Relaxed structures from a DFT study of the aqueous cleavage of the Si-O bond of Si(OH)3-OSi(OH)3 (a cluster model of SiO2) by water (helped by ethylenediamine); 3 further explicit waters

They can include metastable forms and fragments. Learned potentials proposed many of the starting structures.

The reactants' complex (2 C, 22 H, 2 N, 11 O and 2 Si atoms, singlet), relaxed in B3LYP-D4 in a continuum of water:
39
pbc="F F F"
O 1.256 0.582 -0.552
Si 2.104 0.093 0.707
O 3.266 1.225 1.036
O 2.895 -1.332 0.464
O 1.172 -0.07 2.056
Si -0.222 -0.704 2.656
O 0.042 -0.958 4.273
O -0.726 -2.019 1.942
O -1.39 0.485 2.485
O -0.203 -3.074 -1.894
N -1.438 0.668 -0.387
C -1.826 1.834 -1.217
C -0.995 3.064 -0.889
N 0.412 2.938 -1.365
O 1.043 -0.772 -2.801
O -2.183 -2.07 -0.225
O 1.123 -3.364 0.559
H 0.879 2.032 -0.994
H 3.861 1.046 1.779
H 2.309 -2.137 0.48
H 0.528 -0.276 4.759
H -1.676 -2.071 0.652
H -1.211 1.343 2.898
H 0.235 -2.265 -2.253
H -0.98 -2.739 -1.389
H -0.398 0.477 -0.469
H -1.616 0.826 0.623
H -1.718 1.554 -2.274
H -2.884 2.059 -1.027
H -1.442 3.944 -1.368
H -0.962 3.238 0.196
H 0.973 3.743 -1.063
H 0.454 2.909 -2.391
H 1.929 -0.956 -3.147
H 1.191 -0.263 -1.949
H -3.022 -2.524 -0.057
H -1.941 -0.204 -0.63
H 0.432 -2.903 1.119
H 0.728 -3.358 -0.343

The products' complex (2 C, 22 H, 2 N, 11 O and 2 Si atoms, singlet), relaxed in B3LYP-D4 in a continuum of water:
39
pbc="F F F"
O 0.031 -1.442 3.108
Si -0.159 -1.402 1.467
O -1.696 -0.872 1.117
O -0.102 -2.985 1.033
O 0.924 -0.482 0.726
Si 1.409 -2.095 -2.41
O 0.633 -3.324 -1.598
O 2.417 -2.69 -3.563
O 0.346 -1.193 -3.231
O 0.148 1.268 3.824
N 0.044 1.869 -0.262
C -0.385 2.017 -1.68
C -1.721 1.351 -1.971
N -1.673 -0.117 -1.898
O 2.321 1.209 2.213
O -1.793 1.782 1.957
O 2.274 -1.322 -1.278
H 0.039 -0.559 3.538
H -1.883 0.055 1.392
H 0.145 -3.168 0.098
H -0.023 -3.844 -2.086
H 3.16 -3.239 -3.273
H -0.439 -0.768 -2.706
H 1.015 1.371 3.348
H 0.263 1.667 4.699
H -0.71 2.112 0.408
H 0.837 2.488 -0.061
H 0.413 1.602 -2.311
H -0.47 3.092 -1.887
H -1.998 1.636 -2.997
H -2.492 1.773 -1.301
H -1.675 -0.43 -0.92
H -2.525 -0.502 -2.309
H 3.085 0.765 2.609
H 1.869 0.514 1.648
H -2.583 2.242 2.275
H -1.176 1.725 2.727
H 1.764 -0.99 -0.456
H 0.364 0.887 0.01

An intermediate (2 C, 22 H, 2 N, 11 O and 2 Si atoms, singlet), relaxed in B3LYP-D4 in a continuum of water:
39
pbc="F F F"
O 1.367 0.543 -1.286
Si 1.676 0.015 0.198
O 2.326 1.19 1.171
O 2.773 -1.214 0.162
O 0.3 -0.531 0.889
Si -0.782 -0.455 2.146
O -0.427 0.371 3.58
O -0.09 -1.936 2.851
O -2.295 -1.184 1.931
O 0.313 3.115 1.165
N -1.369 0.817 -1.286
C -1.826 -0.483 -1.839
C -1.139 -0.813 -3.154
N 0.285 -1.209 -2.953
O 1.085 3.18 -1.562
O -1.483 1.058 1.417
O 2.411 -2.694 2.412
H 0.827 -0.496 -2.337
H 1.724 1.962 1.293
H 2.732 -1.812 0.952
H -0.678 1.305 3.552
H -0.339 -2.077 3.775
H -2.296 -2.107 2.22
H 0.457 3.25 0.202
H -0.398 2.43 1.238
H -0.317 0.87 -1.308
H -1.75 1.608 -1.816
H -1.624 -1.257 -1.087
H -2.91 -0.432 -1.998
H -1.66 -1.647 -3.642
H -1.152 0.05 -3.834
H 0.769 -1.302 -3.854
H 0.349 -2.121 -2.483
H 1.299 2.204 -1.508
H 1.941 3.629 -1.618
H -2.327 1.322 1.81
H -1.613 0.93 -0.263
H 1.46 -2.429 2.595
H 2.385 -3.652 2.266

An intermediate (2 C, 22 H, 2 N, 11 O and 2 Si atoms, singlet), relaxed in B3LYP-D4 in a continuum of water:
39
pbc="F F F"
O -0.034 -2.712 -0.366
Si 0.511 -1.475 0.595
O 1.075 -2.118 2.027
O 1.64 -0.688 -0.202
O -0.775 -0.59 1.043
Si -1.404 0.715 1.847
O -2.182 -0.206 3.115
O -2.824 1.326 1.202
O -0.446 1.522 2.955
O -0.276 -1.722 4.455
N -1.596 1.463 -1.828
C -1.165 0.267 -2.566
C 0.169 0.475 -3.262
N 1.245 0.88 -2.317
O -0.582 1.907 0.587
O 3.419 -1.984 -1.718
O 2.105 1.748 0.698
H -0.745 -3.266 -0.01
H 1.908 -2.611 1.993
H 1.357 0.198 -1.491
H -2.761 -0.912 2.794
H -3.616 0.998 1.65
H -0.547 1.189 3.858
H 0.274 -1.927 3.67
H -1.002 -1.179 4.07
H -1.648 2.271 -2.454
H -2.546 1.321 -1.476
H -1.097 -0.571 -1.857
H -1.889 -0.027 -3.345
H 0.094 1.254 -4.035
H 0.487 -0.46 -3.742
H 1.067 1.81 -1.92
H 2.149 0.933 -2.799
H -0.884 1.756 -0.388
H 0.415 1.917 0.62
H 2.746 -1.53 -1.138
H 2.892 -2.519 -2.33
H 2.061 0.78 0.444
H 2.405 1.766 1.619
